Relaxed structures from a DFT study of CH3CH adsorbed on Si-terminated TaSi2(10-12)

They can include metastable forms and reference structures, such as a clean host or a free molecule. Learned potentials proposed many of the starting structures, and made any amorphous part.

A slab (C2H4Si60Ta27), relaxed in rev-vdW-DF2 with the first 45 atoms held:
93
Lattice="14.3049 0 0 -4.6427 10.6756 0 0 0 25" pbc="T T F"
Si 10.787 1.638 6
Si 6.519 2.264 6.038
Si -0.298 5.197 6
Si 9.74 5.822 6.038
Si 2.923 8.755 6
Si -1.344 9.381 6.038
Si 13.721 0.529 6.488
Si 2.636 4.087 6.488
Si 5.857 7.646 6.488
Ta 8.317 0.564 6.88
Si 4.068 1.101 6.86
Ta 11.538 4.123 6.88
Si 7.289 4.66 6.86
Ta 0.454 7.681 6.88
Si 10.509 8.218 6.86
Ta 0.257 3.004 7.31
Ta 3.478 6.563 7.31
Ta 6.698 10.121 7.31
Ta 1.67 0.107 7.74
Ta 4.891 3.665 7.74
Ta 8.112 7.224 7.74
Si 9.069 3.049 7.759
Si -2.015 6.607 7.759
Si 1.205 10.166 7.759
Si 12.182 1.921 8.132
Si 1.098 5.48 8.132
Si 4.319 9.038 8.132
Si 6.761 2.045 8.581
Si 2.493 2.671 8.62
Si 9.981 5.604 8.581
Si 5.714 6.229 8.62
Si -1.103 9.162 8.581
Si 8.935 9.788 8.62
Si 9.695 0.936 9.069
Si -1.389 4.494 9.069
Si 1.831 8.053 9.069
Si 0.042 1.508 9.442
Si 3.263 5.067 9.442
Si 6.483 8.625 9.442
Ta 4.291 0.971 9.461
Ta 7.512 4.53 9.461
Ta 10.733 8.088 9.461
Ta 10.536 3.411 9.891
Ta -0.548 6.97 9.891
Ta 2.672 10.528 9.891
Ta 11.946 0.506 10.325
Si 5.05 3.443 10.31
Ta 0.866 4.072 10.298
Si 8.26 6.995 10.305
Ta 4.083 7.631 10.295
Si -2.808 10.557 10.338
Si 8.183 2.327 10.7
Si 11.406 5.881 10.691
Si 0.32 9.436 10.69
Si 9.19 9.563 11.147
Si 2.731 2.484 11.236
Si 12.794 3.057 11.171
Si 1.685 6.637 11.165
Si 4.917 10.191 11.167
Si 5.916 6.015 11.253
Si 5.652 1.359 11.709
Si 8.864 4.907 11.719
Si -2.221 8.466 11.695
Ta 3.507 4.979 12.024
Ta 6.719 8.512 12.027
Ta 0.347 1.356 12.063
Si 10.391 1.941 12.187
Si -0.689 5.491 12.216
Si 2.532 9.047 12.212
Ta 3.323 0.274 12.415
Ta 6.54 3.788 12.384
Ta 9.751 7.319 12.37
Ta 7.917 0.917 12.845
Ta 11.144 4.462 12.819
Ta 0.033 8.056 12.844
Si 1.108 3.85 12.932
Si 4.337 7.422 12.932
Si 12.279 0.23 13.009
Si 4.188 2.683 13.245
Si 7.355 6.203 13.24
Si 9.727 9.655 13.499
Si 12.73 2.611 13.588
Si 8.87 3.311 13.622
Si 1.713 6.257 13.574
Si -2.227 6.866 13.618
Si 4.99 9.84 13.576
Si 1.008 10.45 13.626
C 1.448 0.276 13.888
H -2.362 10.169 14.011
C 1.34 0.989 15.248
H 1.88 1.949 15.24
H 0.291 1.203 15.509
H 1.762 0.368 16.055

A slab (C2H4Si60Ta27), relaxed in rev-vdW-DF2 with the first 45 atoms held:
93
Lattice="14.3049 0 0 -4.6427 10.6756 0 0 0 25" pbc="T T F"
Si 10.787 1.638 6
Si 6.519 2.264 6.038
Si -0.298 5.197 6
Si 9.74 5.822 6.038
Si 2.923 8.755 6
Si -1.344 9.381 6.038
Si 13.721 0.529 6.488
Si 2.636 4.087 6.488
Si 5.857 7.646 6.488
Ta 8.317 0.564 6.88
Si 4.068 1.101 6.86
Ta 11.538 4.123 6.88
Si 7.289 4.66 6.86
Ta 0.454 7.681 6.88
Si 10.509 8.218 6.86
Ta 0.257 3.004 7.31
Ta 3.478 6.563 7.31
Ta 6.698 10.121 7.31
Ta 1.67 0.107 7.74
Ta 4.891 3.665 7.74
Ta 8.112 7.224 7.74
Si 9.069 3.049 7.759
Si -2.015 6.607 7.759
Si 1.205 10.166 7.759
Si 12.182 1.921 8.132
Si 1.098 5.48 8.132
Si 4.319 9.038 8.132
Si 6.761 2.045 8.581
Si 2.493 2.671 8.62
Si 9.981 5.604 8.581
Si 5.714 6.229 8.62
Si -1.103 9.162 8.581
Si 8.935 9.788 8.62
Si 9.695 0.936 9.069
Si -1.389 4.494 9.069
Si 1.831 8.053 9.069
Si 0.042 1.508 9.442
Si 3.263 5.067 9.442
Si 6.483 8.625 9.442
Ta 4.291 0.971 9.461
Ta 7.512 4.53 9.461
Ta 10.733 8.088 9.461
Ta 10.536 3.411 9.891
Ta -0.548 6.97 9.891
Ta 2.672 10.528 9.891
Ta 11.949 0.519 10.305
Si 5.045 3.44 10.307
Ta 0.863 4.075 10.3
Si 8.268 6.998 10.311
Ta 4.084 7.632 10.306
Si -2.817 10.559 10.308
Si 8.183 2.315 10.695
Si 11.387 5.887 10.707
Si 0.318 9.443 10.698
Si 12.772 3.077 11.166
Si 5.929 6.021 11.235
Si 1.694 6.64 11.173
Si 4.918 10.207 11.186
Si 2.702 2.461 11.255
Si 9.143 9.582 11.261
Si 5.646 1.359 11.711
Si 8.885 4.899 11.731
Si -2.21 8.481 11.704
Ta 0.294 1.409 12.014
Ta 3.514 4.969 12.021
Ta 6.731 8.528 12.018
Si 10.38 1.942 12.213
Si -0.687 5.489 12.208
Si 2.543 9.031 12.21
Ta 3.319 0.234 12.382
Ta 6.525 3.797 12.381
Ta 9.762 7.358 12.379
Ta 7.905 0.894 12.824
Ta 0.05 8.024 12.836
Si 12.218 0.274 12.939
Si 1.13 3.828 12.934
Ta 11.141 4.476 12.929
Si 4.371 7.361 12.954
Si 4.159 2.669 13.233
Si 7.331 6.255 13.23
Si -3.7 9.777 13.237
Si 12.865 2.695 13.56
Si 1.685 6.204 13.576
Si -2.227 6.911 13.619
Si 4.853 9.714 13.585
Si 0.994 10.42 13.609
Si 8.711 3.235 13.696
C 9.956 4.052 14.815
H 9.555 5.018 15.164
H 10.746 2.189 15.656
C 10.479 3.208 15.98
H 11.384 3.662 16.415
H 9.729 3.113 16.784

A slab (C2H4Si60Ta27), relaxed in rev-vdW-DF2 with the first 45 atoms held:
93
Lattice="14.3049 0 0 -4.6427 10.6756 0 0 0 25" pbc="T T F"
Si 10.787 1.638 6
Si 6.519 2.264 6.038
Si -0.298 5.197 6
Si 9.74 5.822 6.038
Si 2.923 8.755 6
Si -1.344 9.381 6.038
Si 13.721 0.529 6.488
Si 2.636 4.087 6.488
Si 5.857 7.646 6.488
Ta 8.317 0.564 6.88
Si 4.068 1.101 6.86
Ta 11.538 4.123 6.88
Si 7.289 4.66 6.86
Ta 0.454 7.681 6.88
Si 10.509 8.218 6.86
Ta 0.257 3.004 7.31
Ta 3.478 6.563 7.31
Ta 6.698 10.121 7.31
Ta 1.67 0.107 7.74
Ta 4.891 3.665 7.74
Ta 8.112 7.224 7.74
Si 9.069 3.049 7.759
Si -2.015 6.607 7.759
Si 1.205 10.166 7.759
Si 12.182 1.921 8.132
Si 1.098 5.48 8.132
Si 4.319 9.038 8.132
Si 6.761 2.045 8.581
Si 2.493 2.671 8.62
Si 9.981 5.604 8.581
Si 5.714 6.229 8.62
Si -1.103 9.162 8.581
Si 8.935 9.788 8.62
Si 9.695 0.936 9.069
Si -1.389 4.494 9.069
Si 1.831 8.053 9.069
Si 0.042 1.508 9.442
Si 3.263 5.067 9.442
Si 6.483 8.625 9.442
Ta 4.291 0.971 9.461
Ta 7.512 4.53 9.461
Ta 10.733 8.088 9.461
Ta 10.536 3.411 9.891
Ta -0.548 6.97 9.891
Ta 2.672 10.528 9.891
Ta 11.947 0.503 10.318
Si 5.051 3.446 10.31
Ta 0.867 4.081 10.3
Si 8.259 7.009 10.318
Ta 4.087 7.634 10.303
Si -2.818 10.558 10.31
Si 8.169 2.319 10.689
Si 11.403 5.881 10.692
Si 0.312 9.439 10.694
Si 2.707 2.461 11.249
Si 12.782 3.085 11.163
Si 1.693 6.641 11.163
Si 4.908 10.19 11.194
Si 5.915 6.029 11.29
Si 9.157 9.569 11.253
Si 5.637 1.361 11.716
Si 8.862 4.916 11.705
Si -2.223 8.48 11.719
Ta 0.299 1.416 12.025
Ta 3.5 4.969 12.031
Ta 6.709 8.506 12.005
Si 10.345 1.97 12.189
Si -0.684 5.512 12.197
Si 2.481 9.039 12.163
Ta 3.319 0.227 12.388
Ta 6.547 3.783 12.385
Ta 9.779 7.33 12.386
Ta 7.9 0.919 12.832
Ta 11.129 4.499 12.842
Ta 0.038 8.04 12.84
Si 12.255 0.608 12.93
Si 1.124 3.908 12.927
Si 4.3 7.494 12.963
Si 4.142 2.669 13.238
Si 7.407 6.201 13.261
Si -3.707 9.782 13.254
Si -1.258 2.97 13.594
Si 8.865 3.325 13.647
Si 1.791 6.338 13.583
Si -2.219 6.883 13.634
Si 1.001 10.435 13.63
Si 4.949 9.819 13.652
H 7.44 8.98 13.912
C 6.859 9.959 14.078
C 7.092 10.193 15.591
H 8.169 10.278 15.81
H 11.239 0.445 15.913
H 6.687 9.362 16.187

A slab (C2H4Si60Ta27), relaxed in rev-vdW-DF2 with the first 45 atoms held:
93
Lattice="14.3049 0 0 -4.6427 10.6756 0 0 0 25" pbc="T T F"
Si 10.787 1.638 6
Si 6.519 2.264 6.038
Si -0.298 5.197 6
Si 9.74 5.822 6.038
Si 2.923 8.755 6
Si -1.344 9.381 6.038
Si 13.721 0.529 6.488
Si 2.636 4.087 6.488
Si 5.857 7.646 6.488
Ta 8.317 0.564 6.88
Si 4.068 1.101 6.86
Ta 11.538 4.123 6.88
Si 7.289 4.66 6.86
Ta 0.454 7.681 6.88
Si 10.509 8.218 6.86
Ta 0.257 3.004 7.31
Ta 3.478 6.563 7.31
Ta 6.698 10.121 7.31
Ta 1.67 0.107 7.74
Ta 4.891 3.665 7.74
Ta 8.112 7.224 7.74
Si 9.069 3.049 7.759
Si -2.015 6.607 7.759
Si 1.205 10.166 7.759
Si 12.182 1.921 8.132
Si 1.098 5.48 8.132
Si 4.319 9.038 8.132
Si 6.761 2.045 8.581
Si 2.493 2.671 8.62
Si 9.981 5.604 8.581
Si 5.714 6.229 8.62
Si -1.103 9.162 8.581
Si 8.935 9.788 8.62
Si 9.695 0.936 9.069
Si -1.389 4.494 9.069
Si 1.831 8.053 9.069
Si 0.042 1.508 9.442
Si 3.263 5.067 9.442
Si 6.483 8.625 9.442
Ta 4.291 0.971 9.461
Ta 7.512 4.53 9.461
Ta 10.733 8.088 9.461
Ta 10.536 3.411 9.891
Ta -0.548 6.97 9.891
Ta 2.672 10.528 9.891
Ta 11.946 0.516 10.305
Si 5.046 3.442 10.308
Ta 0.865 4.079 10.305
Si 8.266 6.998 10.308
Ta 4.084 7.633 10.299
Si -2.816 10.555 10.311
Si 8.181 2.325 10.698
Si 11.405 5.873 10.696
Si 0.305 9.444 10.704
Si 12.781 3.091 11.187
Si 1.687 6.634 11.168
Si 9.146 9.576 11.224
Si 4.915 10.199 11.172
Si 2.701 2.464 11.263
Si 5.923 6.019 11.256
Si 5.653 1.365 11.704
Si 8.867 4.918 11.71
Si -2.197 8.458 11.727
Ta 0.289 1.409 12.018
Ta 3.516 4.965 12.013
Ta 6.734 8.528 12.021
Si 10.407 1.914 12.21
Si -0.71 5.511 12.223
Si 2.535 9.046 12.207
Ta 3.324 0.238 12.376
Ta 6.54 3.791 12.383
Ta 9.752 7.356 12.385
Ta 7.912 0.907 12.837
Ta 11.123 4.452 12.823
Si 1.125 3.84 12.943
Si 4.35 7.388 12.932
Ta 0.057 8.039 12.932
Si 12.237 0.243 12.952
Si 4.163 2.66 13.237
Si 7.383 6.227 13.234
Si -3.772 9.81 13.219
Si 12.718 2.598 13.585
Si 8.857 3.303 13.609
Si 1.795 6.256 13.563
Si 4.91 9.768 13.576
Si 0.996 10.469 13.619
Si -2.372 6.8 13.708
C -1.109 7.574 14.837
H -0.62 6.721 15.337
H -2.02 9.489 15.399
C -1.477 8.649 15.857
H -0.569 9.07 16.32
H -2.11 8.244 16.665

A slab (C2H4Si60Ta27), relaxed in rev-vdW-DF2 with the first 45 atoms held:
93
Lattice="14.3049 0 0 -4.6427 10.6756 0 0 0 25" pbc="T T F"
Si 10.787 1.638 6
Si 6.519 2.264 6.038
Si -0.298 5.197 6
Si 9.74 5.822 6.038
Si 2.923 8.755 6
Si -1.344 9.381 6.038
Si 13.721 0.529 6.488
Si 2.636 4.087 6.488
Si 5.857 7.646 6.488
Ta 8.317 0.564 6.88
Si 4.068 1.101 6.86
Ta 11.538 4.123 6.88
Si 7.289 4.66 6.86
Ta 0.454 7.681 6.88
Si 10.509 8.218 6.86
Ta 0.257 3.004 7.31
Ta 3.478 6.563 7.31
Ta 6.698 10.121 7.31
Ta 1.67 0.107 7.74
Ta 4.891 3.665 7.74
Ta 8.112 7.224 7.74
Si 9.069 3.049 7.759
Si -2.015 6.607 7.759
Si 1.205 10.166 7.759
Si 12.182 1.921 8.132
Si 1.098 5.48 8.132
Si 4.319 9.038 8.132
Si 6.761 2.045 8.581
Si 2.493 2.671 8.62
Si 9.981 5.604 8.581
Si 5.714 6.229 8.62
Si -1.103 9.162 8.581
Si 8.935 9.788 8.62
Si 9.695 0.936 9.069
Si -1.389 4.494 9.069
Si 1.831 8.053 9.069
Si 0.042 1.508 9.442
Si 3.263 5.067 9.442
Si 6.483 8.625 9.442
Ta 4.291 0.971 9.461
Ta 7.512 4.53 9.461
Ta 10.733 8.088 9.461
Ta 10.536 3.411 9.891
Ta -0.548 6.97 9.891
Ta 2.672 10.528 9.891
Ta 11.95 0.514 10.303
Si 5.055 3.445 10.31
Ta 0.872 4.067 10.3
Si 8.268 7 10.309
Ta 4.084 7.629 10.297
Si -2.809 10.565 10.324
Si 8.176 2.322 10.698
Si 11.4 5.884 10.695
Si 0.314 9.445 10.698
Si 12.774 3.087 11.174
Si 1.686 6.64 11.165
Si 9.145 9.573 11.241
Si 4.92 10.203 11.176
Si 2.705 2.437 11.289
Si 5.928 6.018 11.25
Si 8.869 4.925 11.713
Si -2.218 8.486 11.713
Si 5.613 1.361 11.764
Ta 0.276 1.412 12.02
Ta 3.499 4.985 12.014
Ta 6.734 8.524 12.024
Si 10.408 1.92 12.212
Si -0.694 5.478 12.208
Si 2.572 9.016 12.158
Ta 6.553 3.789 12.383
Ta 9.767 7.348 12.381
Ta 3.336 0.211 12.488
Ta 7.913 0.907 12.842
Ta 11.13 4.477 12.839
Ta 0.051 8.02 12.832
Si 12.224 0.258 12.948
Si 1.113 3.832 12.926
Si 4.364 7.376 12.94
Si 7.36 6.22 13.245
Si -3.758 9.78 13.243
Si 4.155 2.813 13.28
Si 12.741 2.635 13.578
Si 8.867 3.311 13.607
Si 1.7 6.217 13.577
Si -2.215 6.877 13.62
Si 4.905 9.756 13.579
Si 1.079 10.307 13.608
C 3.702 1.455 14.465
H 4.667 1.265 14.98
H 1.641 1.824 15.102
C 2.604 1.507 15.525
H 2.451 0.512 15.975
H 2.869 2.204 16.339
